Relaxed structures from a DFT study of these cases:
- a Si dangling bond (backed by two O and one Ge) with added H near the interface of SiO2 on Ge(001)
- a Si dangling bond (backed by two O and one Ge) near the interface of SiO2 on Ge(001)

They can include metastable forms and reference structures, such as a clean host or a free molecule. Learned potentials proposed many of the starting structures, and made any amorphous part.

A periodic cell (Ge96H5O71Si30, net moment 1 μB), relaxed in r2SCAN:
202
Lattice="11.3532 0 0 0 11.3532 0 -0.0758 -0.4005 28.642" pbc="T T T"
O 11.345 5.701 0.36
O 5.652 11.221 0.365
Ge 9.831 10.121 0.624
Ge 6.945 6.868 0.794
Ge 10.279 4.383 0.877
Ge 6.703 1.12 1.048
Ge 3.655 3.698 1.028
Ge 4.516 10.049 1.038
Ge 2.012 1.855 1.083
Ge 1.143 6.798 1.142
Ge 11.174 8.588 2.149
Ge 8.437 5.472 2.16
Ge 0.066 2.743 2.288
Ge 5.664 8.339 2.311
Ge 8.452 11.277 2.272
Ge 5.462 2.737 2.358
Ge 2.719 5.466 2.42
Ge 2.862 11.304 2.361
Ge 9.911 1.336 3.649
Ge 9.823 7.034 3.577
Ge 1.336 9.854 3.632
Ge 7.023 4.121 3.651
Ge 4.199 6.939 3.696
Ge 7.103 9.783 3.711
Ge 4.228 1.279 3.875
Ge 1.327 4.123 3.875
Ge 8.461 2.727 5.074
Ge 5.64 5.547 5.122
Ge 11.223 5.628 5.112
Ge 2.755 8.403 5.053
Ge 8.487 8.374 5.142
Ge 11.314 11.265 5.107
Ge 2.779 2.701 5.247
Ge 5.676 11.182 5.181
Ge 7.096 1.296 6.536
Ge 9.825 4.177 6.514
Ge 1.345 7.016 6.514
Ge 7.041 6.974 6.545
Ge 4.174 9.776 6.521
Ge 9.907 9.822 6.532
Ge 1.342 1.293 6.602
Ge 4.228 4.146 6.581
Ge 11.267 2.776 7.942
Ge 2.784 5.61 7.943
Ge 5.608 8.382 7.95
Ge 5.68 2.716 7.971
Ge 8.443 5.567 7.986
Ge 11.311 8.418 7.99
Ge 2.789 11.207 7.972
Ge 8.491 11.234 7.974
Ge 4.285 1.244 9.34
Ge 1.326 4.226 9.336
Ge 9.896 1.326 9.367
Ge 7.044 4.157 9.416
Ge 4.221 6.973 9.39
Ge 9.862 6.997 9.4
Ge 1.359 9.834 9.42
Ge 7.036 9.8 9.358
H 1.524 1.471 9.541
Ge 2.481 2.407 10.51
Ge 5.651 -0.149 10.815
Ge 11.267 -0.09 10.834
Ge 8.47 2.703 10.802
Ge 5.554 5.497 10.848
Ge 11.297 5.592 10.819
Ge 2.801 8.402 10.795
Ge 8.409 8.39 10.816
Ge 4.066 3.95 12.077
Ge 7.058 1.277 12.216
Ge 9.909 4.094 12.213
Ge 1.397 7.004 12.208
Ge 6.976 6.958 12.221
Ge 4.192 9.815 12.246
Ge 9.8 9.876 12.195
Ge 1.316 1.257 12.341
Ge 11.302 8.508 13.521
Ge 5.623 2.697 13.579
Ge 2.828 5.5 13.554
Ge 8.444 5.514 13.569
Ge 2.765 -0.158 13.729
Ge 8.403 -0.113 13.73
Ge 5.567 8.377 13.702
Ge 11.281 2.703 13.756
Ge 9.93 6.99 14.809
Ge 4.221 1.294 15.048
Ge 7.08 4.059 15.001
Ge 1.351 4.237 15.06
Ge 4.123 6.94 15.089
Ge 1.351 9.759 15.142
Ge 6.967 9.786 15.148
Ge 9.833 1.284 15.19
Ge 0.379 6.185 16.216
Ge 3.054 3.02 16.308
Ge 5.49 5.31 16.335
Ge 8.702 8.464 16.274
Ge 2.24 7.847 16.377
Ge 5.543 -0.105 16.55
Ge 8.786 3.079 16.468
Ge 11.014 10.926 16.53
H 9.878 4.135 16.631
O 9.949 9.558 16.848
O 4.222 4.215 16.919
O 6.67 0.965 17.4
O 2.439 2.335 17.836
O 6.476 5.692 17.776
O 10.849 6.058 17.766
O 8.279 7.664 17.781
H 2.535 8.171 17.839
O 4.596 10.446 17.845
O 5.708 8.102 18.13
O 11.28 0.008 18.237
O 8.364 2.734 18.165
Si 6.941 7.089 18.458
Si 7.043 1.934 18.644
O 1.268 4.517 18.728
Si 5.168 9.39 18.941
O 5.85 2.954 18.987
Si 2.202 3.269 19.129
Si 0.142 5.583 19.168
O 8.943 10.587 19.36
Si 10.547 10.736 19.547
O 3.55 3.909 19.717
O 6.4 10.003 19.763
O 0.818 6.863 19.897
O 11.073 9.246 19.882
O 7.28 1.108 20.006
O 4.048 8.884 19.972
Si 5.073 3.731 20.149
O 10.389 4.889 20.102
O 7.267 7.017 20.063
Si 7.63 10.906 20.237
O 1.553 2.415 20.339
O 5.603 5.21 20.435
O 10.849 0.351 20.808
Si 0.498 8.183 20.777
Si 6.878 5.866 21.145
O 9.553 2.615 21.221
Si 9.57 4.23 21.319
O 8.063 4.781 21.271
O 1.859 8.876 21.323
Si 3.399 8.393 21.36
O 3.373 6.767 21.478
O 5.16 2.986 21.587
O 1.664 4.55 21.844
O 7.869 10.635 21.806
Si 10.444 1.444 21.918
Si 1.607 2.903 21.888
O 11.052 7.68 22.102
Si 2.664 5.69 22.472
O 0.366 2.169 22.594
O 6.468 6.363 22.643
O 4.194 9.073 22.598
O 2.897 2.421 22.716
O 10.303 4.61 22.718
Si 4.259 3.271 22.905
O 9.665 0.682 23.116
Si 8.179 0.068 23.185
O 3.864 4.83 23.155
O 7.169 1.31 23.401
O 1.765 6.583 23.483
O 4.862 0.138 23.562
Si 0.359 7.405 23.563
Si 4.345 10.004 23.914
O 8.322 5.351 24.14
Si 5.79 1.274 24.237
O 5.078 2.718 24.163
Si 9.909 5.151 24.182
Si 7.048 6.315 24.165
O 0.611 8.842 24.244
O 7.956 10.376 24.395
O 10.679 6.545 24.451
O 7.518 7.808 24.533
O 2.895 10.186 24.589
O 5.474 9.385 24.911
Si 7.075 9.237 25.128
Si 1.624 9.503 25.298
O 10.224 4.135 25.404
O 6.121 5.724 25.381
O 6.089 1.007 25.813
O 8.297 2.445 26.059
O 2.207 8.326 26.246
O 0.797 10.582 26.189
Si 9.203 3.689 26.582
H 9.648 7.93 26.616
O 7.481 9.258 26.707
Si 6.88 2.058 26.761
Si 6.536 4.984 26.784
O 6.013 3.445 26.853
O 8.168 4.918 26.928
Si 8.653 8.502 27.548
Si 2.448 8.364 27.837
Si 0.813 10.867 27.788
O 9.947 3.239 27.937
O 1.679 0.852 28.056
O 5.94 5.769 28.08
O 7.225 1.472 28.212
H 3.936 3.653 28.236
O 3.954 8.818 28.189
O 2.083 6.923 28.432
O 10.747 -0.311 28.541
O 1.466 9.519 28.468
O 8.087 7.404 28.572

A periodic cell (Ge96H5O71Si30, net moment 1 μB), relaxed in r2SCAN:
202
Lattice="11.3532 0 0 0 11.3532 0 -0.0758 -0.4005 28.642" pbc="T T T"
O 11.347 5.689 0.355
O 5.646 11.217 0.351
Ge 9.828 10.112 0.627
Ge 6.934 6.856 0.794
Ge 10.275 4.372 0.867
Ge 6.702 1.11 1.038
Ge 3.65 3.692 1.035
Ge 4.513 10.042 1.023
Ge 2.008 1.844 1.089
Ge 1.14 6.786 1.142
Ge 8.442 5.463 2.148
Ge 11.168 8.574 2.154
Ge 0.055 2.733 2.28
Ge 5.651 8.332 2.301
Ge 8.444 11.264 2.273
Ge 5.465 2.727 2.352
Ge 2.712 5.46 2.43
Ge 2.857 11.279 2.354
Ge 9.902 1.327 3.649
Ge 7.037 4.106 3.639
Ge 9.815 7.022 3.577
Ge 1.33 9.835 3.639
Ge 4.177 6.959 3.701
Ge 7.09 9.768 3.707
Ge 4.227 1.259 3.856
Ge 1.297 4.123 3.869
Ge 8.46 2.712 5.088
Ge 5.649 5.557 5.076
Ge 11.247 5.658 5.14
Ge 2.707 8.365 5.106
Ge 8.476 8.357 5.138
Ge 11.304 11.246 5.103
Ge 2.756 2.683 5.202
Ge 5.672 11.177 5.175
Ge 7.11 1.251 6.55
Ge 4.282 4.082 6.47
Ge 9.834 4.182 6.507
Ge 7.031 6.958 6.546
Ge 4.161 9.783 6.514
Ge 9.921 9.778 6.525
Ge 1.337 1.28 6.589
Ge 1.426 6.892 6.624
Ge 5.662 2.679 7.947
Ge 11.244 2.742 7.924
Ge 5.603 8.397 7.928
Ge 8.437 5.553 7.984
Ge -0.02 8.366 7.979
Ge 2.77 11.208 7.974
Ge 8.506 11.188 7.97
Ge 3.126 5.209 8.313
H 4.074 4.25 9.215
Ge 4.184 1.3 9.371
Ge 9.87 1.32 9.359
Ge 1.268 4.09 9.43
Ge 7.015 4.145 9.397
Ge 9.849 6.994 9.399
Ge 4.243 7.056 9.434
Ge 1.332 9.834 9.41
Ge 7.014 9.806 9.359
Ge 5.598 -0.135 10.793
Ge 11.275 -0.058 10.809
Ge 2.738 2.678 10.832
Ge 8.45 2.708 10.789
Ge 5.625 5.586 10.838
Ge 11.261 5.566 10.824
Ge 2.779 8.438 10.805
Ge 8.412 8.413 10.817
Ge 7.043 1.265 12.19
Ge 4.202 4.111 12.199
Ge 9.883 4.084 12.228
Ge 1.385 6.995 12.188
Ge 9.819 9.894 12.186
Ge 1.358 1.273 12.298
Ge 7.028 6.981 12.274
Ge 4.194 9.815 12.261
Ge 11.302 8.505 13.505
Ge 5.645 2.661 13.604
Ge 2.802 5.541 13.596
Ge 8.461 5.513 13.599
Ge 2.753 -0.167 13.714
Ge 8.404 -0.105 13.712
Ge 11.289 2.69 13.724
Ge 5.58 8.39 13.713
Ge 9.936 7.001 14.82
Ge 7.073 4.067 15.014
Ge 4.19 1.289 15.051
Ge 1.335 4.227 15.067
Ge 4.136 6.965 15.113
Ge 1.343 9.757 15.135
Ge 9.842 1.285 15.177
Ge 6.975 9.803 15.154
Ge 0.381 6.19 16.217
Ge 3.044 3.025 16.306
Ge 5.483 5.315 16.342
Ge 8.701 8.472 16.274
Ge 2.237 7.855 16.379
Ge 5.537 -0.097 16.544
Ge 8.788 3.074 16.453
Ge 11.014 10.926 16.522
H 9.863 4.149 16.608
O 4.209 4.222 16.917
O 9.958 9.554 16.852
O 6.646 0.996 17.384
O 2.434 2.337 17.834
O 6.471 5.696 17.781
O 10.846 6.058 17.763
O 8.273 7.669 17.779
H 2.531 8.186 17.839
O 4.59 10.452 17.839
O 5.701 8.107 18.123
O 11.285 0.011 18.229
O 8.374 2.726 18.151
Si 6.935 7.097 18.457
Si 7.042 1.948 18.634
O 1.269 4.523 18.726
Si 5.163 9.395 18.934
O 5.867 2.984 18.988
Si 2.202 3.274 19.127
Si 0.139 5.586 19.166
O 8.941 10.603 19.342
Si 10.545 10.745 19.538
O 3.552 3.913 19.709
O 6.4 10.008 19.749
O 0.81 6.87 19.892
O 11.06 9.253 19.883
O 7.27 1.113 19.993
O 4.046 8.892 19.97
Si 5.074 3.743 20.149
O 10.386 4.888 20.096
O 7.258 7.03 20.062
Si 7.629 10.913 20.224
O 1.555 2.419 20.336
O 5.593 5.224 20.445
O 10.843 0.364 20.796
Si 0.491 8.19 20.773
Si 6.873 5.879 21.147
O 9.541 2.622 21.221
Si 9.564 4.237 21.315
O 8.059 4.794 21.265
O 1.854 8.884 21.312
Si 3.393 8.399 21.356
O 3.366 6.774 21.474
O 5.155 2.991 21.584
O 1.662 4.555 21.838
O 7.87 10.64 21.791
Si 10.437 1.451 21.911
Si 1.604 2.908 21.885
O 11.048 7.684 22.099
Si 2.661 5.695 22.469
O 0.359 2.177 22.587
O 6.467 6.376 22.646
O 4.184 9.077 22.596
O 2.892 2.427 22.716
O 10.301 4.619 22.711
Si 4.255 3.275 22.903
O 9.661 0.685 23.108
Si 8.175 0.068 23.175
O 3.861 4.834 23.151
O 7.161 1.306 23.392
O 1.76 6.587 23.479
O 4.851 0.14 23.562
Si 0.354 7.408 23.56
Si 4.34 10.003 23.916
O 8.318 5.349 24.135
Si 5.785 1.274 24.232
O 5.075 2.719 24.158
Si 9.905 5.154 24.177
Si 7.046 6.316 24.168
O 0.606 8.847 24.238
O 10.674 6.548 24.447
O 7.954 10.372 24.381
O 7.522 7.804 24.546
O 2.895 10.179 24.6
O 5.476 9.383 24.904
Si 7.077 9.239 25.126
Si 1.617 9.499 25.3
O 10.221 4.133 25.395
O 6.118 5.718 25.378
O 6.088 1.003 25.806
O 8.296 2.44 26.05
O 2.189 8.314 26.245
O 0.791 10.578 26.192
Si 9.201 3.685 26.573
H 9.636 7.916 26.62
O 7.485 9.271 26.703
Si 6.881 2.051 26.756
O 6.012 3.436 26.849
Si 6.532 4.976 26.781
O 8.165 4.912 26.923
Si 8.644 8.5 27.549
Si 2.441 8.354 27.834
Si 0.808 10.86 27.792
O 9.948 3.232 27.924
O 1.678 0.843 28.06
O 5.933 5.758 28.076
O 7.23 1.461 28.204
H 3.926 3.65 28.243
O 3.948 8.813 28.173
O 2.083 6.915 28.436
O 10.743 -0.318 28.546
O 1.459 9.509 28.469
O 8.063 7.409 28.571

A periodic cell (Ge96H5O71Si30, net moment 1 μB), relaxed in r2SCAN:
202
Lattice="11.3532 0 0 0 11.3532 0 -0.0758 -0.4005 28.642" pbc="T T T"
O 0.007 5.672 0.34
O 5.644 11.217 0.355
Ge 9.815 10.119 0.635
Ge 6.935 6.868 0.796
Ge 10.274 4.375 0.87
Ge 6.69 1.118 1.041
Ge 3.638 3.702 1.04
Ge 4.506 10.052 1.034
Ge 1.995 1.855 1.095
Ge 1.133 6.788 1.131
Ge 8.441 5.472 2.146
Ge 11.161 8.57 2.135
Ge 0.045 2.74 2.294
Ge 5.649 8.342 2.306
Ge 8.431 11.278 2.274
Ge 5.452 2.733 2.355
Ge 2.704 5.475 2.429
Ge 2.855 11.302 2.362
Ge 7.035 4.111 3.631
Ge 9.818 7.025 3.583
Ge 1.331 9.828 3.612
Ge 9.894 1.324 3.657
Ge 4.195 6.944 3.706
Ge 7.087 9.78 3.716
Ge 4.216 1.279 3.879
Ge 1.317 4.118 3.875
Ge 8.442 2.715 5.085
Ge 5.658 5.537 5.089
Ge 11.221 5.622 5.117
Ge 2.749 8.411 5.067
Ge 8.473 8.368 5.136
Ge 11.302 11.226 5.073
Ge 5.662 11.188 5.183
Ge 2.763 2.705 5.251
Ge 4.232 4.173 6.55
Ge 9.796 4.19 6.516
Ge 1.322 7.034 6.526
Ge 7.022 6.973 6.536
Ge 4.162 9.802 6.543
Ge 9.886 9.819 6.525
Ge 1.299 1.268 6.56
Ge 7.057 1.3 6.565
Ge 11.19 2.715 7.895
Ge 2.807 5.648 7.911
Ge 5.597 8.382 7.944
Ge 5.61 2.717 7.991
Ge 8.422 5.578 7.987
Ge 11.278 8.421 7.99
Ge 2.755 11.237 7.983
Ge 8.469 11.223 7.964
H 2.648 2.843 8.189
Ge 1.682 3.81 9.069
Ge 4.213 1.258 9.417
Ge 9.862 1.312 9.372
Ge 7.044 4.127 9.405
Ge 9.901 6.939 9.408
Ge 4.204 6.991 9.396
Ge 1.36 9.82 9.414
Ge 7.045 9.772 9.354
Ge 0.044 5.457 10.714
Ge 11.294 -0.069 10.8
Ge 8.47 2.702 10.814
Ge 5.608 5.538 10.808
Ge 2.793 8.398 10.812
Ge 8.45 8.381 10.81
Ge 5.645 11.169 10.806
Ge 2.831 2.636 10.92
Ge 7.058 1.252 12.199
Ge 9.939 4.106 12.188
Ge 1.367 6.955 12.162
Ge 7.009 6.974 12.235
Ge 9.832 9.886 12.18
Ge 1.345 1.277 12.313
Ge 4.235 4.109 12.26
Ge 4.202 9.795 12.255
Ge 11.303 8.488 13.497
Ge 5.674 2.641 13.636
Ge 8.467 5.512 13.561
Ge 2.804 5.555 13.607
Ge 2.761 -0.177 13.704
Ge 8.423 -0.111 13.718
Ge 11.278 2.699 13.733
Ge 5.579 8.375 13.715
Ge 9.93 6.994 14.81
Ge 7.11 4.065 15.011
Ge 4.19 1.272 15.055
Ge 1.346 4.221 15.07
Ge 4.145 6.956 15.132
Ge 1.346 9.742 15.12
Ge 6.985 9.793 15.144
Ge 9.852 1.276 15.19
Ge 0.378 6.182 16.215
Ge 3.052 3.013 16.312
Ge 5.506 5.302 16.341
Ge 8.705 8.467 16.278
Ge 2.237 7.851 16.382
Ge 5.543 -0.113 16.542
Ge 8.805 3.066 16.468
Ge 11.029 10.914 16.523
H 9.895 4.122 16.641
O 4.239 4.195 16.904
O 9.956 9.554 16.856
O 6.636 0.997 17.38
O 2.44 2.336 17.843
O 6.496 5.675 17.782
O 10.841 6.059 17.762
O 8.27 7.675 17.786
H 2.516 8.191 17.843
O 4.603 10.426 17.833
O 5.689 8.067 18.143
O -0.04 -0.009 18.23
O 8.365 2.72 18.161
Si 6.943 7.078 18.466
Si 7.028 1.945 18.636
O 1.232 4.497 18.738
Si 5.174 9.376 18.936
O 5.855 2.984 18.989
Si 2.201 3.275 19.134
Si 0.123 5.584 19.169
O 8.954 10.632 19.337
Si 10.559 10.744 19.539
O 3.546 3.955 19.683
O 6.43 9.981 19.726
O 0.808 6.864 19.891
O 11.045 9.243 19.892
O 7.245 1.104 19.991
O 4.056 8.906 19.985
Si 5.06 3.753 20.143
O 10.36 4.91 20.105
O 7.28 7.008 20.068
Si 7.634 10.91 20.216
O 1.594 2.411 20.357
O 5.592 5.226 20.453
O 10.868 0.363 20.794
Si 0.489 8.183 20.775
O 9.554 2.616 21.211
Si 6.876 5.869 21.159
Si 9.559 4.231 21.324
O 8.045 4.768 21.29
O 1.851 8.885 21.305
Si 3.391 8.405 21.362
O 3.366 6.779 21.476
O 5.118 2.987 21.57
O 1.667 4.557 21.846
O 7.873 10.635 21.783
Si 10.446 1.447 21.908
Si 1.612 2.909 21.904
O 11.054 7.675 22.104
Si 2.666 5.7 22.473
O 0.361 2.178 22.591
O 4.171 9.083 22.609
O 10.295 4.609 22.721
O 6.469 6.377 22.653
O 2.886 2.437 22.761
Si 4.255 3.282 22.91
O 9.665 0.677 23.099
Si 8.178 0.063 23.166
O 3.869 4.845 23.154
O 7.166 1.303 23.382
O 1.768 6.591 23.487
O 4.848 0.152 23.558
Si 0.36 7.408 23.567
Si 4.333 10.018 23.921
O 8.321 5.361 24.147
Si 5.792 1.279 24.225
O 5.1 2.733 24.151
Si 9.906 5.154 24.187
Si 7.044 6.319 24.179
O 0.609 8.851 24.239
O 7.954 10.37 24.374
O 10.683 6.544 24.453
O 7.509 7.81 24.557
O 2.888 10.2 24.606
O 5.469 9.4 24.909
Si 7.069 9.249 25.129
Si 1.614 9.511 25.303
O 10.218 4.135 25.407
O 6.115 5.72 25.387
O 6.088 1.005 25.8
O 8.289 2.443 26.051
O 2.192 8.327 26.246
O 0.781 10.583 26.198
Si 9.195 3.684 26.581
H 9.638 7.949 26.619
O 7.479 9.29 26.706
Si 6.874 2.053 26.756
Si 6.527 4.977 26.791
O 6.004 3.437 26.854
O 8.159 4.91 26.933
Si 8.638 8.516 27.55
Si 2.437 8.362 27.837
Si 0.799 10.864 27.798
O 9.936 3.224 27.933
O 1.667 0.849 28.067
O 5.928 5.757 28.089
O 7.22 1.463 28.204
H 3.912 3.656 28.247
O 3.941 8.822 28.184
O 2.081 6.918 28.429
O 1.451 9.513 28.473
O 10.735 -0.314 28.553
O 8.059 7.406 28.551

A periodic cell (Ge96H5O71Si30, net moment 1 μB), relaxed in r2SCAN:
202
Lattice="11.3532 0 0 0 11.3532 0 -0.0758 -0.4005 28.642" pbc="T T T"
O 0.053 5.693 0.325
O 5.686 11.23 0.349
Ge 9.824 10.14 0.63
Ge 6.97 6.882 0.781
Ge 10.313 4.4 0.852
Ge 6.718 1.138 1.044
Ge 3.664 3.733 1.021
Ge 4.532 10.072 1.013
Ge 2.024 1.887 1.062
Ge 1.16 6.816 1.135
Ge 8.477 5.483 2.117
Ge 11.18 8.602 2.128
Ge 2.88 -0.016 2.321
Ge 0.074 2.757 2.278
Ge 5.478 2.759 2.34
Ge 5.677 8.359 2.281
Ge 8.455 11.3 2.279
Ge 2.727 5.492 2.425
Ge 7.085 4.128 3.61
Ge 9.837 7.04 3.563
Ge 1.349 9.897 3.588
Ge 9.921 1.348 3.658
Ge 4.219 6.967 3.688
Ge 7.106 9.794 3.707
Ge 4.236 1.299 3.856
Ge 1.337 4.132 3.867
Ge 5.704 5.564 5.048
Ge 2.768 8.462 5.007
Ge 8.476 2.735 5.085
Ge 11.237 5.632 5.099
Ge 8.494 8.376 5.118
Ge 11.319 11.264 5.09
Ge 2.783 2.714 5.231
Ge 5.677 11.206 5.16
Ge 1.349 7.084 6.449
Ge 4.31 4.154 6.484
Ge 9.849 4.188 6.532
Ge 7.052 6.98 6.532
Ge 4.187 9.805 6.519
Ge 9.908 9.814 6.526
Ge 1.348 1.291 6.59
Ge 7.081 1.302 6.551
Ge 3.034 5.834 7.656
Ge 11.218 2.694 7.939
Ge 5.635 8.411 7.928
Ge 5.637 2.717 7.977
Ge 8.433 5.56 7.977
Ge 11.306 8.407 7.984
Ge 2.767 11.207 7.966
Ge 8.471 11.211 7.952
H 2.098 4.837 8.667
Ge 4.187 1.273 9.377
Ge 9.848 1.284 9.368
Ge 7.042 4.132 9.408
Ge 4.252 7.03 9.377
Ge 9.864 6.962 9.399
Ge 1.351 9.822 9.416
Ge 7.031 9.807 9.364
Ge 1.127 3.89 9.643
Ge 11.267 -0.091 10.807
Ge 8.447 2.682 10.803
Ge 5.589 5.533 10.797
Ge 2.78 8.387 10.788
Ge 8.419 8.39 10.807
Ge 5.599 11.196 10.795
Ge 2.76 2.597 10.886
Ge 11.22 5.535 10.89
Ge 7.027 1.248 12.204
Ge 4.189 4.088 12.216
Ge 1.375 6.976 12.201
Ge 6.98 6.968 12.239
Ge 9.811 9.868 12.197
Ge 1.328 1.231 12.327
Ge 9.833 4.066 12.273
Ge 4.174 9.791 12.254
Ge 11.289 8.484 13.517
Ge 5.628 2.639 13.617
Ge 2.782 5.517 13.602
Ge 8.387 5.498 13.604
Ge 8.387 -0.13 13.711
Ge 11.263 2.668 13.733
Ge 5.553 8.371 13.704
Ge 2.731 11.141 13.726
Ge 9.901 6.978 14.811
Ge 7.039 4.047 15.04
Ge 4.166 1.263 15.056
Ge 1.313 4.196 15.072
Ge 4.118 6.94 15.116
Ge 9.82 1.255 15.184
Ge 1.328 9.725 15.16
Ge 6.956 9.778 15.154
Ge 0.347 6.158 16.21
Ge 3.016 2.994 16.315
Ge 8.68 8.448 16.274
Ge 5.449 5.29 16.358
Ge 2.21 7.811 16.384
Ge 5.52 -0.115 16.541
Ge 8.769 3.051 16.454
Ge 10.991 10.897 16.527
H 9.85 4.119 16.606
O 4.16 4.213 16.923
O 9.927 9.533 16.867
O 6.624 0.983 17.384
O 2.413 2.318 17.849
O 6.428 5.674 17.801
O 10.821 6.037 17.761
O 8.249 7.63 17.771
H 2.509 8.128 17.846
O 4.574 10.438 17.838
O 5.684 8.095 18.121
O 11.271 -0.006 18.228
O 8.352 2.713 18.153
Si 6.909 7.077 18.461
Si 7.017 1.936 18.635
O 1.245 4.507 18.73
Si 5.151 9.384 18.933
O 5.843 2.974 18.988
Si 2.187 3.266 19.136
Si 0.119 5.576 19.165
O 8.928 10.604 19.349
Si 10.533 10.739 19.543
O 3.536 3.919 19.705
O 6.392 9.994 19.742
O 0.791 6.864 19.884
O 11.041 9.246 19.892
O 7.244 1.104 19.994
O 4.036 8.885 19.972
O 10.367 4.884 20.099
O 7.236 7.018 20.065
Si 5.053 3.733 20.154
Si 7.612 10.906 20.225
O 1.553 2.414 20.354
O 5.579 5.207 20.467
O 10.839 0.365 20.793
Si 0.479 8.18 20.773
O 9.527 2.617 21.227
Si 6.859 5.872 21.158
Si 9.551 4.232 21.322
O 8.045 4.788 21.278
O 1.842 8.877 21.308
Si 3.382 8.396 21.358
O 3.358 6.771 21.478
O 5.122 2.969 21.583
O 1.654 4.554 21.849
O 7.849 10.636 21.793
Si 10.427 1.447 21.913
Si 1.592 2.907 21.901
O 11.044 7.673 22.102
Si 2.656 5.693 22.476
O 0.343 2.176 22.595
O 4.17 9.082 22.596
O 2.872 2.427 22.746
O 10.294 4.619 22.712
O 6.46 6.379 22.655
Si 4.242 3.269 22.912
O 9.653 0.671 23.105
Si 8.164 0.065 23.173
O 3.858 4.832 23.154
O 7.159 1.312 23.391
O 1.76 6.588 23.488
O 4.853 0.142 23.566
Si 0.352 7.409 23.565
Si 4.331 10.008 23.916
O 8.317 5.355 24.139
Si 5.786 1.277 24.236
O 5.074 2.721 24.163
Si 9.904 5.157 24.179
Si 7.043 6.319 24.177
O 0.602 8.851 24.237
O 7.939 10.373 24.381
O 10.672 6.55 24.452
O 7.514 7.807 24.558
O 2.885 10.193 24.595
O 5.461 9.381 24.905
Si 7.062 9.243 25.131
Si 1.609 9.511 25.297
O 10.227 4.134 25.392
O 6.119 5.718 25.387
O 6.095 1.008 25.81
O 8.306 2.442 26.048
O 2.186 8.331 26.246
O 0.783 10.591 26.187
Si 9.212 3.686 26.573
H 9.665 8.009 26.598
O 7.47 9.289 26.708
Si 6.892 2.055 26.757
Si 6.542 4.978 26.789
O 6.021 3.439 26.855
O 8.174 4.911 26.924
Si 8.653 8.536 27.538
Si 2.458 8.39 27.831
Si 0.808 10.885 27.785
O 9.969 3.24 27.922
O 1.672 0.875 28.04
O 5.95 5.762 28.087
O 7.254 1.473 28.205
H 3.941 3.709 28.234
O 3.963 8.867 28.151
O 10.745 -0.295 28.543
O 2.131 6.952 28.453
O 8.104 7.393 28.518
O 1.47 9.54 28.465
